Relaxed structures from a DFT study of these cases:
- a Ga dangling bond (backed by three As) with added F near the interface of Al2O3 on In0.5Ga0.5As(110)
- a Ga dangling bond (backed by three As) near the interface of Al2O3 on In0.5Ga0.5As(110)

They can include metastable forms and reference structures, such as a clean host or a free molecule. Learned potentials proposed many of the starting structures, and made any amorphous part.

A periodic cell (Al60As54FGa30H3In24O90), relaxed in r2SCAN:
262
Lattice="11.849 0 0 0 12.4576 0 0.4713 -0.3127 30.4117" pbc="T T T"
As 1.642 4.136 0.139
As 1.614 8.243 0.18
As 7.352 8.265 0.169
As 1.627 12.448 0.304
As 7.807 4.149 0.427
Ga 3.08 6.203 0.48
Ga 9.06 1.904 0.642
Ga 8.888 6.457 0.656
Ga 8.927 10.031 0.72
Ga 2.724 10.307 0.809
As 7.717 12.285 0.796
Ga 2.753 2.107 0.857
H 8.522 12.299 2.08
In 0.211 4.141 2.349
In 0.263 8.233 2.432
In 6.104 4.183 2.488
In 6.047 8.225 2.455
In 0.156 12.37 2.484
As 10.474 2.043 2.625
As 4.446 2.134 2.618
As 4.42 6.181 2.575
As 10.426 6.212 2.557
As 4.393 10.27 2.605
As 10.433 10.254 2.638
In 5.83 12.413 2.688
As 1.718 -0.041 4.611
Ga 8.985 2.038 4.641
As 1.678 4.138 4.571
As 7.648 4.127 4.612
Ga 9.022 6.205 4.631
As 1.725 8.239 4.618
As 7.617 8.259 4.579
As 7.587 -0.038 4.664
Ga 3.05 2.075 4.686
Ga 3.11 6.175 4.653
Ga 3.057 10.325 4.691
Ga 8.977 10.332 4.651
In 0.104 -0.027 6.674
As 10.346 2.04 6.711
As 4.425 2.057 6.749
In 6.048 4.122 6.705
In 11.943 4.12 6.663
As 4.437 6.185 6.727
As 10.35 6.197 6.72
In 6.038 8.258 6.683
In 11.942 8.272 6.669
As 4.445 10.342 6.73
As 10.348 10.356 6.703
In 6.025 -0.021 6.772
As 1.692 -0.022 8.759
As 7.626 -0.019 8.838
Ga 3.042 2.067 8.814
Ga 8.993 2.054 8.798
As 1.664 4.131 8.774
As 7.629 4.125 8.801
Ga 3.036 6.205 8.765
Ga 8.994 6.204 8.805
As 1.674 8.284 8.764
As 7.632 8.276 8.771
Ga 3.051 10.352 8.774
Ga 8.987 10.361 8.771
In 11.938 -0.016 10.83
As 4.417 6.204 10.807
In 6.023 8.265 10.843
As 4.45 10.356 10.812
As 10.325 10.364 10.841
In 6.007 0.001 10.911
As 4.409 2.064 10.892
As 10.33 2.062 10.885
In 6.013 4.135 10.873
In 11.943 4.126 10.886
As 10.343 6.209 10.899
In 11.945 8.295 10.865
Ga 8.872 10.385 12.85
As 1.739 -0.044 12.877
Ga 8.913 2.092 12.94
As 1.735 4.127 12.945
Ga 3.081 6.208 12.87
As 1.731 8.296 12.92
Ga 3.137 10.361 12.888
As 7.548 0.026 13.021
Ga 3.09 2.046 13.002
As 7.547 4.166 13.002
Ga 8.951 6.222 12.967
As 7.554 8.278 12.967
In 11.754 -0.018 14.723
As 10.238 10.334 14.846
As 10.367 2.125 14.936
In 12.008 4.135 15.028
As 4.347 6.197 14.985
As 10.404 6.212 14.998
In 11.913 8.365 14.953
As 4.534 10.466 14.959
In 5.97 4.114 15.141
In 5.95 8.258 15.074
As 4.403 2.03 15.159
In 6.224 0.066 15.339
Ga 2.697 10.542 16.551
Ga 2.595 6.506 16.697
As 1.319 0.095 16.891
Ga 8.926 10.29 16.938
Ga 2.737 2.072 17.013
As 7.904 3.85 16.981
Ga 8.995 6.04 17.011
As 7.558 8.094 17.166
As 1.372 8.552 17.171
Ga 9.595 1.771 17.294
As 1.458 4.312 17.309
As 7.815 0.007 17.463
H 7.149 4.017 18.284
O 10.345 9.959 18.273
F 3.537 11.202 18.271
O 10.821 2.765 18.441
O 3.541 6.647 18.35
O 3.426 1.448 18.834
O 9.962 5.51 18.856
O 10.492 0.419 19.051
O 4.981 4.07 19.122
Al 11.325 4.393 19.07
Al 2.291 -0.008 19.217
Al 11.076 11.297 19.169
Al 3.785 5.281 19.409
O 5.101 9.075 19.547
Al 3.846 7.851 19.603
Al 7.032 8.461 19.605
O 0.911 11.076 19.62
Al 9.755 9.086 19.723
O 8.069 9.872 19.685
Al 11.237 1.747 19.941
O 8.757 7.65 19.853
Al 4.032 2.662 19.958
O 6.274 11.549 20.08
O 1.167 1.255 20.23
O 2.781 4.057 20.218
Al 9.001 6.02 20.252
O 5.958 2.285 20.367
Al 6.245 4.005 20.377
O 0.737 5.694 20.436
O 2.301 8.367 20.401
Al 4.838 10.636 20.384
O 7.347 5.381 20.537
O 4.531 6.497 20.519
Al 1.917 10.113 20.644
O 3.201 11.332 20.608
Al 6.35 0.669 20.746
O 10.996 3.572 20.72
O 11.267 8.492 20.694
O 10.122 10.718 20.751
Al 8.132 11.192 20.768
Al 0.796 7.378 20.929
O 8.083 0.517 21.091
O 6.686 7.951 21.367
Al 1.664 4.566 21.492
O 3.581 2.105 21.645
Al 5.947 6.309 21.597
O 10.713 1.161 21.686
Al 1.892 1.7 21.76
O 5.444 4.479 21.903
O 9.839 5.906 21.864
Al 11.15 9.911 22.003
O 5.319 0.413 22.098
O 5.03 10.163 22.142
Al 9.054 1.389 22.219
Al 10.254 4.174 22.221
O 1.139 9.936 22.202
O 7.801 10.472 22.402
O 1.175 3.126 22.504
O 8.783 3.123 22.595
Al 6.497 9.239 22.56
O 2.619 5.407 22.72
O 0.572 7.071 22.737
O 1.435 0.45 22.967
Al 4.843 1.961 22.987
Al 10.63 7.124 23.01
Al 11.494 0.384 23.065
O 5.202 6.575 23.165
O 10.397 8.848 23.213
Al 4.779 11.598 23.238
Al 4.324 5.008 23.328
O 11.012 11.217 23.32
O 8.945 0.434 23.711
O 11.182 4.365 23.7
Al 1.96 9.644 23.744
O 2.897 8.165 23.833
O 6.471 1.969 23.902
Al 1.969 6.597 23.92
O 4.284 3.398 24.042
Al 7.974 11.377 23.959
O 4.107 0.717 24.147
Al 7.634 3.291 24.101
O 3.205 10.881 24.146
O 6.173 8.699 24.187
O 6.274 11.672 24.211
Al 0.501 2.96 24.288
O 11.203 1.531 24.369
Al 4.54 7.634 24.401
Al 2.369 0.524 24.488
O 6.964 4.749 24.637
O 10.126 6.664 24.626
Al 10.71 10.017 24.625
O 3.606 6.009 24.907
O 0.69 9.657 24.936
O 2.081 2.202 24.965
O 8.864 10.263 24.98
Al 9.535 1.266 25.227
Al 6.041 0.676 25.263
O 8.856 2.91 25.345
Al 11.247 5.302 25.261
O 0.915 6.372 25.398
Al 3.706 2.766 25.576
O 12.103 3.807 25.853
Al 6.566 8.489 25.91
O 7.741 0.465 25.966
Al 3.332 10.998 25.984
O 2.068 -0.221 26.054
O 7.536 6.992 26.083
O 4.829 8.161 26.126
Al 9.287 7.002 26.165
O 5.031 1.782 26.337
Al 6.866 5.292 26.273
O 4.934 11.425 26.327
O 10.774 10.299 26.401
Al 3.79 5.588 26.637
O 3.002 3.966 26.736
O 10.216 5.621 26.77
O 2.526 9.682 26.836
Al 0.66 9.925 26.788
Al 8.983 10.078 26.806
O 10.107 1.399 26.883
O 7.143 9.793 26.947
O 5.385 5.405 27.061
Al 1.192 6.797 27.143
Al 9.003 3.034 27.153
Al 1.332 3.646 27.253
O 9.46 8.344 27.293
O 2.911 6.939 27.436
O 7.747 4.292 27.472
Al 3.749 8.542 27.524
O 12.158 8.252 27.593
Al 7.929 0.327 27.732
Al 5.761 10.71 27.71
Al 1.773 0.302 27.827
O 0.958 1.956 27.826
O 0.755 5.249 27.951
O 0.511 11.439 27.971
O 9.078 11.452 27.991
Al 4.975 1.196 28.086
O 6.292 -0.138 28.304
O 3.407 0.543 28.258
Al 11.1 1.836 28.252
O 8.053 1.979 28.274
O 10.416 3.484 28.326
Al 10.871 5.186 28.361
O 4.745 9.552 28.503
Al 10.674 8.232 28.63
Al 6.959 3.313 28.843
Al 10.732 11.464 28.787
O 5.437 2.564 29.022
O 10.518 6.583 29.362
O 10.703 0.69 29.511
O 10.587 9.795 29.495
H 4.626 5.898 29.748

A periodic cell (Al60As54FGa30H3In24O90), relaxed in r2SCAN:
262
Lattice="11.849 0 0 0 12.4576 0 0.4713 -0.3127 30.4117" pbc="T T T"
As 1.677 4.139 0.127
As 1.639 8.235 0.171
As 7.36 8.264 0.18
As 1.651 12.451 0.299
As 7.819 4.146 0.431
Ga 3.114 6.202 0.477
Ga 9.073 1.903 0.642
Ga 8.897 6.457 0.66
Ga 8.937 10.027 0.731
Ga 2.797 2.111 0.833
Ga 2.753 10.304 0.774
As 7.735 12.282 0.804
H 8.549 12.297 2.082
In 0.245 4.136 2.335
In 0.292 8.226 2.423
In 6.133 4.174 2.498
As 10.456 6.205 2.547
In 6.068 8.22 2.466
In 0.187 12.366 2.48
As 10.504 2.039 2.616
As 4.476 2.126 2.612
As 4.45 6.172 2.576
As 10.464 10.249 2.633
As 4.416 10.267 2.581
In 5.858 12.404 2.692
Ga 9.028 2.028 4.637
As 1.714 4.127 4.561
As 7.69 4.115 4.614
Ga 9.063 6.194 4.625
As 1.761 8.227 4.607
As 7.661 8.249 4.575
Ga 9.02 10.322 4.649
As 1.752 12.409 4.609
As 7.629 -0.048 4.66
Ga 3.086 2.065 4.679
Ga 3.145 6.163 4.65
Ga 3.089 10.316 4.666
In 0.152 -0.038 6.68
As 4.471 2.042 6.741
As 10.393 2.027 6.709
In 0.142 4.105 6.658
In 6.094 4.105 6.706
As 4.486 6.17 6.719
As 10.397 6.18 6.712
In 6.085 8.243 6.675
In 0.14 8.255 6.663
As 4.493 10.329 6.693
As 10.399 10.342 6.698
In 6.072 -0.035 6.764
As 1.734 8.264 8.75
Ga 3.106 10.336 8.73
As 1.748 -0.038 8.764
As 7.682 -0.035 8.825
Ga 3.101 2.049 8.81
Ga 9.049 2.037 8.798
As 1.727 4.113 8.762
As 7.681 4.105 8.801
Ga 3.099 6.185 8.76
Ga 9.046 6.183 8.796
As 7.689 8.259 8.759
Ga 9.042 10.345 8.764
As 4.518 10.337 10.748
In 12.003 -0.033 10.845
As 4.486 6.176 10.804
In 6.087 8.241 10.831
In 12.001 8.27 10.845
As 10.392 10.346 10.828
In 6.073 -0.015 10.898
As 4.47 2.044 10.896
As 10.4 2.044 10.883
In 6.09 4.108 10.89
In 12.014 4.103 10.873
As 10.412 6.181 10.882
Ga 3.182 10.332 12.79
Ga 8.954 10.367 12.839
As 1.791 -0.071 12.906
As 1.793 4.104 12.941
Ga 3.146 6.18 12.861
As 7.651 8.248 12.935
As 1.791 8.267 12.895
As 7.634 0.01 12.997
Ga 3.148 2.023 13.004
Ga 9.018 2.057 12.958
As 7.65 4.139 13.011
Ga 9.049 6.201 12.963
In 11.855 -0.082 14.819
As 4.682 10.428 14.756
As 10.295 10.304 14.859
As 10.465 2.074 14.985
In 12.071 4.113 15.028
As 4.416 6.177 14.971
As 10.487 6.204 15.018
In 6.053 8.21 15.03
In 12.003 8.365 14.95
In 6.05 4.102 15.129
As 4.478 2.025 15.152
In 6.291 0.054 15.294
Ga 2.988 10.455 16.442
Ga 2.664 6.48 16.684
As 1.607 -0.024 16.898
Ga 8.938 10.271 16.924
Ga 2.83 2.088 17.023
As 7.95 3.841 16.994
Ga 9.047 6.031 17.02
As 1.535 8.607 17.144
As 7.602 8.068 17.16
Ga 9.641 1.759 17.336
As 1.506 4.305 17.309
As 7.838 -0.009 17.428
F 4.526 11.037 17.845
H 7.164 4.026 18.276
O 10.327 9.983 18.294
O 3.558 6.618 18.355
O 10.85 2.834 18.466
O 3.376 1.461 18.891
O 9.975 5.554 18.872
O 10.484 0.494 19.011
Al 11.347 4.456 19.133
O 4.968 4.051 19.153
Al 10.955 11.338 19.235
Al 2.066 0.142 19.279
Al 3.773 5.263 19.423
O 5.128 8.994 19.439
Al 4.814 10.737 19.526
Al 3.835 7.824 19.616
Al 7.011 8.426 19.609
O 8.014 9.866 19.648
Al 9.712 9.096 19.729
O 0.763 11.184 19.762
O 8.734 7.654 19.89
Al 11.159 1.827 19.981
Al 4.007 2.669 20.01
O 3.185 11.257 20.074
O 6.228 11.562 20.05
O 2.75 4.067 20.245
O 1.094 1.364 20.279
Al 8.981 6.02 20.267
O 5.914 2.271 20.415
Al 6.23 3.988 20.415
O 0.681 5.683 20.414
O 2.265 8.347 20.358
O 7.332 5.366 20.54
O 4.489 6.477 20.547
Al 1.905 10.11 20.543
O 11.262 8.525 20.661
Al 6.267 0.645 20.798
O 10.915 3.597 20.758
O 10.034 10.725 20.765
Al 8.025 11.164 20.765
Al 0.763 7.383 20.914
O 8.006 0.491 21.115
O 6.627 7.942 21.352
Al 1.639 4.6 21.515
Al 5.915 6.306 21.614
O 10.636 1.166 21.682
O 3.528 2.133 21.689
Al 1.84 1.773 21.817
O 5.43 4.48 21.93
O 9.802 5.916 21.887
Al 11.165 9.938 21.971
O 5.208 0.403 22.112
Al 8.975 1.372 22.24
O 1.18 9.961 22.151
O 4.838 10.101 22.217
Al 10.178 4.179 22.266
O 7.688 10.446 22.377
O 1.113 3.187 22.537
Al 6.323 9.251 22.519
O 8.714 3.114 22.612
O 2.602 5.434 22.726
O 0.546 7.061 22.718
O 1.39 0.479 22.96
Al 4.796 1.952 23.025
Al 10.604 7.138 23.016
Al 11.443 0.404 23.06
O 5.171 6.579 23.176
O 10.402 8.866 23.175
Al 4.733 11.543 23.211
O 11.015 11.223 23.295
Al 4.302 5.016 23.358
O 8.897 0.395 23.715
O 11.102 4.363 23.741
Al 1.946 9.667 23.724
O 6.429 1.952 23.904
Al 1.949 6.614 23.933
O 2.866 8.182 23.857
Al 7.91 11.331 23.931
Al 7.569 3.284 24.122
O 4.244 3.403 24.061
O 4.08 0.742 24.209
O 6.159 8.683 24.181
O 3.108 10.961 24.176
O 6.224 11.663 24.206
Al 0.441 2.959 24.324
O 11.138 1.536 24.369
Al 4.52 7.66 24.399
Al 2.334 0.493 24.494
O 10.107 6.7 24.637
Al 10.691 10.022 24.599
O 6.907 4.745 24.661
O 3.58 6.018 24.916
O 0.666 9.659 24.915
O 2.026 2.187 24.961
O 8.839 10.248 24.956
Al 9.454 1.24 25.239
Al 5.967 0.641 25.279
Al 11.214 5.317 25.277
O 8.796 2.896 25.355
O 0.885 6.38 25.401
Al 3.662 2.735 25.58
O 12.069 3.819 25.877
Al 6.544 8.495 25.897
O 7.695 0.458 25.979
Al 3.292 11.026 26.013
O 2.023 -0.202 26.09
O 7.507 6.994 26.099
O 4.804 8.181 26.128
Al 9.255 7.019 26.17
Al 6.829 5.298 26.296
O 4.906 11.45 26.332
O 5.012 1.795 26.367
O 10.749 10.319 26.375
Al 3.76 5.584 26.64
O 2.973 3.958 26.735
O 10.177 5.632 26.774
O 2.495 9.693 26.841
Al 0.63 9.938 26.773
Al 8.96 10.091 26.787
O 10.065 1.396 26.884
O 7.117 9.805 26.933
O 5.351 5.423 27.09
Al 1.166 6.807 27.147
Al 8.962 3.031 27.158
Al 1.308 3.654 27.27
O 9.436 8.363 27.293
O 2.885 6.943 27.436
O 7.71 4.29 27.49
Al 3.721 8.548 27.522
O 12.13 8.264 27.588
Al 7.896 0.325 27.741
Al 5.738 10.714 27.708
O 0.926 1.965 27.843
Al 1.74 0.309 27.856
O 0.726 5.26 27.959
O 0.477 11.441 27.984
O 9.054 11.452 27.992
Al 4.952 1.203 28.104
Al 11.066 1.84 28.242
O 6.264 -0.142 28.322
O 3.381 0.554 28.268
O 8.022 1.975 28.289
O 10.382 3.489 28.321
Al 10.84 5.191 28.358
O 4.713 9.565 28.505
Al 10.649 8.241 28.626
Al 10.702 11.467 28.794
Al 6.935 3.309 28.866
O 5.416 2.554 29.069
O 10.501 6.592 29.36
O 10.683 0.698 29.512
O 10.572 9.798 29.5
H 4.669 5.902 29.754

A periodic cell (Al60As54FGa30H3In24O90), relaxed in r2SCAN:
262
Lattice="11.849 0 0 0 12.4576 0 0.4713 -0.3127 30.4117" pbc="T T T"
As 1.639 4.112 0.135
As 1.616 8.22 0.173
As 7.351 8.264 0.167
As 1.621 12.418 0.304
As 7.816 4.154 0.438
Ga 3.079 6.176 0.477
Ga 9.065 1.91 0.646
Ga 8.892 6.465 0.661
Ga 8.923 10.038 0.718
Ga 2.728 10.282 0.805
As 7.717 12.287 0.792
Ga 2.743 2.078 0.854
H 8.52 12.3 2.077
In 0.209 4.111 2.346
In 0.263 8.207 2.423
In 6.101 4.148 2.488
In 6.045 8.193 2.453
In 0.155 12.337 2.489
As 10.475 2.012 2.633
As 4.441 2.098 2.611
As 4.419 6.146 2.57
As 10.429 6.186 2.555
As 4.391 10.236 2.604
As 10.429 10.224 2.636
In 5.828 12.379 2.685
Ga 8.985 1.984 4.648
As 1.676 4.086 4.568
As 7.646 4.071 4.611
Ga 3.109 6.122 4.648
Ga 9.018 6.152 4.625
As 1.727 8.188 4.606
As 7.613 8.205 4.577
Ga 8.973 10.278 4.649
As 1.713 12.364 4.62
Ga 3.046 2.022 4.682
Ga 3.055 10.275 4.691
As 7.585 12.367 4.662
In 11.938 8.2 6.649
As 4.418 1.984 6.746
As 10.344 1.966 6.721
In 6.044 4.045 6.702
In 11.939 4.048 6.66
As 4.436 6.111 6.72
As 10.345 6.124 6.709
In 6.034 8.187 6.682
As 4.442 10.273 6.731
As 10.344 10.283 6.7
In 11.95 12.357 6.688
In 6.021 12.366 6.768
As 1.676 8.19 8.735
Ga 3.027 1.972 8.807
Ga 8.993 1.959 8.812
As 1.657 4.039 8.772
As 7.626 4.028 8.797
Ga 3.037 6.109 8.758
Ga 8.987 6.11 8.79
As 7.629 8.187 8.769
Ga 3.047 10.262 8.776
Ga 8.983 10.273 8.768
As 1.68 12.34 8.782
As 7.62 12.349 8.835
As 4.428 6.089 10.794
In 6.021 8.161 10.844
In 11.931 8.186 10.816
As 4.442 10.247 10.817
As 10.319 10.262 10.837
In 5.995 -0.104 10.902
As 4.387 1.949 10.883
As 10.326 1.944 10.91
In 6.006 4.002 10.865
In 11.937 4.013 10.886
As 10.336 6.094 10.874
In 11.942 12.331 10.873
Ga 8.863 10.284 12.844
As 1.729 4.016 12.945
Ga 3.088 6.087 12.85
Ga 8.91 6.059 12.915
As 1.726 8.168 12.855
Ga 3.13 10.235 12.896
As 1.738 12.291 12.933
As 7.513 -0.105 13.027
Ga 3.08 1.933 13.002
Ga 8.933 1.932 12.987
As 7.54 3.999 12.991
As 7.57 8.151 12.955
In 11.779 8.145 14.755
As 10.238 10.218 14.829
As 10.314 6.01 14.94
In 11.838 12.266 14.875
As 10.425 1.954 14.99
In 12.008 4.009 15.037
As 4.347 6.086 14.967
As 4.497 10.265 14.991
As 4.429 1.931 15.139
In 5.986 4.018 15.14
In 5.996 8.117 15.077
In 6.179 -0.084 15.349
Ga 2.613 10.015 16.534
Ga 2.561 6.343 16.659
Ga 8.939 10.22 16.926
Ga 2.807 1.974 17.01
As 7.908 3.78 16.994
Ga 8.985 5.984 17.026
As 1.06 8.207 17.026
As 1.617 12.272 16.957
As 7.575 8.036 17.2
Ga 9.599 1.717 17.337
As 1.474 4.168 17.311
As 7.811 -0.078 17.437
H 7.138 3.897 18.292
O 3.539 6.654 18.262
F 3.42 9.433 18.292
O 10.369 9.991 18.28
O 10.789 2.815 18.463
O 9.969 5.535 18.845
O 3.413 1.466 18.891
O 10.5 0.482 19.012
O 4.985 4.114 19.117
Al 11.334 4.431 19.093
Al 11.038 11.344 19.192
Al 2.147 0.133 19.318
Al 3.828 5.376 19.408
Al 3.877 8.018 19.368
Al 7.089 8.469 19.669
O 5.325 9.071 19.663
Al 9.784 9.121 19.734
O 8.105 9.897 19.703
O 0.845 11.176 19.739
O 8.808 7.679 19.866
Al 11.183 1.822 19.962
Al 4.026 2.735 19.968
O 6.314 11.606 20.095
O 2.802 4.148 20.22
O 3.268 11.288 20.249
O 1.129 1.367 20.269
Al 9.015 6.044 20.252
O 5.946 2.341 20.412
Al 6.248 4.063 20.373
O 0.699 5.714 20.415
O 4.583 6.639 20.413
O 2.306 8.352 20.359
Al 4.931 10.627 20.402
O 7.365 5.412 20.516
Al 1.948 10.095 20.534
O 10.96 3.61 20.741
O 11.31 8.557 20.681
Al 6.344 0.721 20.773
O 10.124 10.777 20.761
Al 8.134 11.235 20.769
Al 0.819 7.409 20.897
O 8.08 0.571 21.107
Al 1.675 4.644 21.487
O 6.798 7.958 21.454
Al 5.92 6.392 21.573
O 10.696 1.2 21.686
O 3.565 2.176 21.656
Al 1.878 1.806 21.797
O 5.421 4.572 21.876
O 9.848 5.952 21.87
Al 11.216 9.976 21.977
O 5.27 0.444 22.091
Al 9.043 1.439 22.239
Al 10.242 4.227 22.242
O 1.223 10 22.155
O 5.021 10.212 22.163
O 7.79 10.526 22.408
O 1.162 3.224 22.519
O 8.776 3.172 22.614
Al 6.507 9.271 22.582
O 2.63 5.475 22.714
O 0.584 7.105 22.717
O 1.442 0.521 22.962
Al 4.834 2.008 22.987
Al 10.643 7.18 23
Al 11.497 0.44 23.062
O 5.178 6.649 23.148
O 10.439 8.909 23.183
Al 4.33 5.071 23.325
O 11.057 11.265 23.309
Al 4.787 11.644 23.27
O 8.959 0.471 23.721
O 11.16 4.412 23.725
Al 1.98 9.699 23.722
O 6.475 2.014 23.885
Al 1.974 6.655 23.917
O 2.903 8.218 23.852
O 4.292 3.453 24.035
Al 7.981 11.419 23.962
Al 7.631 3.343 24.109
O 3.211 10.943 24.147
O 4.112 0.777 24.163
O 6.164 8.76 24.212
O 6.285 11.735 24.22
Al 0.494 3.02 24.305
O 11.205 1.586 24.367
Al 4.542 7.684 24.412
Al 2.372 0.576 24.492
O 6.947 4.792 24.649
O 10.141 6.736 24.625
Al 10.73 10.06 24.605
O 3.617 6.053 24.912
O 0.711 9.709 24.92
O 2.083 2.257 24.959
O 8.876 10.3 24.969
Al 9.537 1.313 25.235
Al 6.058 0.742 25.263
Al 11.253 5.361 25.268
O 8.851 2.955 25.352
O 0.924 6.424 25.398
Al 3.712 2.817 25.571
O 12.11 3.864 25.867
Al 6.567 8.531 25.927
O 7.751 0.517 25.97
Al 3.329 11.042 25.99
O 2.07 -0.172 26.055
O 7.541 7.035 26.089
O 4.833 8.196 26.144
Al 9.292 7.055 26.162
O 5.041 1.834 26.339
Al 6.869 5.337 26.287
O 4.932 11.456 26.332
O 10.785 10.337 26.381
Al 3.798 5.635 26.643
O 3.01 4.01 26.738
O 10.218 5.67 26.768
O 2.528 9.727 26.843
Al 0.664 9.966 26.777
Al 8.997 10.121 26.797
O 10.117 1.45 26.885
O 7.152 9.841 26.95
O 5.39 5.452 27.079
Al 1.199 6.842 27.146
Al 9.007 3.078 27.16
Al 1.342 3.692 27.265
O 9.465 8.391 27.294
O 2.916 6.982 27.442
O 7.752 4.334 27.482
Al 3.751 8.586 27.534
O 12.161 8.296 27.59
Al 7.934 0.366 27.736
Al 5.764 10.75 27.714
Al 1.774 0.344 27.827
O 0.961 1.997 27.826
O 0.762 5.296 27.957
O 0.509 11.482 27.965
O 9.092 11.495 27.984
Al 4.977 1.239 28.087
O 6.296 -0.097 28.303
O 3.407 0.59 28.263
Al 11.105 1.881 28.258
O 8.06 2.017 28.277
O 10.42 3.53 28.329
Al 10.876 5.231 28.358
O 4.75 9.593 28.515
Al 10.679 8.271 28.63
Al 10.738 11.502 28.795
Al 6.965 3.349 28.851
O 5.443 2.603 29.025
O 10.521 6.623 29.362
O 10.707 0.73 29.514
O 10.589 9.831 29.497
H 4.624 5.87 29.745
